CsRb2ReO4 (I-42m)

This crystal was modelled from CsRb2MnO4 (I-42m; itself a constructed crystal) by replacing Mn by Re.

Method
We optimised the atoms and lattice with plane-wave HSE06 in our DFT code, keeping the symmetry. For comparison we relaxed it with r2SCAN (our DFT code) and the machine-learned potential MACE-MPA-0.

Computing times, on virtual CPUs of a shared AMD EPYC server
Method | k-points | One run
HSE06 (our DFT code) | 7×7×7 | 1.8 min on 8 CPUs
r2SCAN (our DFT code) | 7×7×7 | 83 s on 1 CPU
SCAN (VASP) | 7×7×7 | not given
TASK (VASP) | 7×7×7 | not given
SCAN0 (VASP) | 4×4×4 | not given
HSE06+BSE (VASP) | 6×6×6 | not given
MACE-MPA-0 | n/a | under 1 s on 1 CPU
One run is the wall time to compute the 8-atom cell from scratch, at fixed geometry with those k-points, plus any analysis of its bands, orbitals and charges, which differs between methods. The time of a method with +BSE in its name includes its semilocal bands and screening, but not the run whose gap it borrows.

Spin-orbit coupling is left out of the properties listed below, though the crystal holds Re.

Properties
Property | Method and value
Band gap (eV) | HSE06 gives 2.90, r2SCAN gives 2.04
Formation energy (eV/atom) | HSE06 gives −1.632, r2SCAN gives −1.814
Volume per atom (Å³) | HSE06 gives 22.32, r2SCAN gives 21.83, MACE-MPA-0 gives 22.29
Bulk modulus (GPa) | MACE-MPA-0 gives 32
Harmonic-mean electron mass (m_e) | r2SCAN gives 1.029
Shear modulus (GPa) | MACE-MPA-0 gives 9

In HSE06 the gap is indirect. SCAN0 typically makes a semiconductor's gap 0.7 eV too wide. The hybrid SCAN0 in the program VASP disagrees on the band gap, giving 3.88 eV. Excitons were added by the Bethe-Salpeter equation (HSE06+BSE, in VASP), on r2SCAN bands moved rigidly to the gap of HSE06. In tests, such excitons' binding energies lay 10 to 90% above those of published calculations. The ions are held still. In a polar crystal their screening weakens the real binding, at times severalfold if it is well under 1 eV. In HSE06+BSE, the lowest direct exciton's binding energy is 2.47 eV. The binding energy counts from the smallest direct gap, and that exciton is dark or weak.

Stability
At 0 K, PBEsol in our DFT code finds no imaginary vibration at the zone centre, though MACE-MPA-0 finds it unstable, with imaginary vibration in a supercell of 64 atoms (down to 46i cm⁻¹).

Structure
The crystal is tetragonal (I-42m). Its primitive cell in fractional coordinates:
a, b, c = 6.203, 6.203, 6.203 Å; α, β, γ = 115.38°, 115.38°, 98.2°
O 0.6251 0.6251 0.3711
O 0.3749 0.746 0
O 0.254 0.254 0.6289
O 0.746 0.3749 0
Re 0.5 0.5 0
Rb 0.75 0.25 0.5
Rb 0.25 0.75 0.5
Cs 0 0 0

Cs has 4 O at 2.99 Å; Rb has 4 O at 2.87 Å; Re has 4 O at 1.81 Å.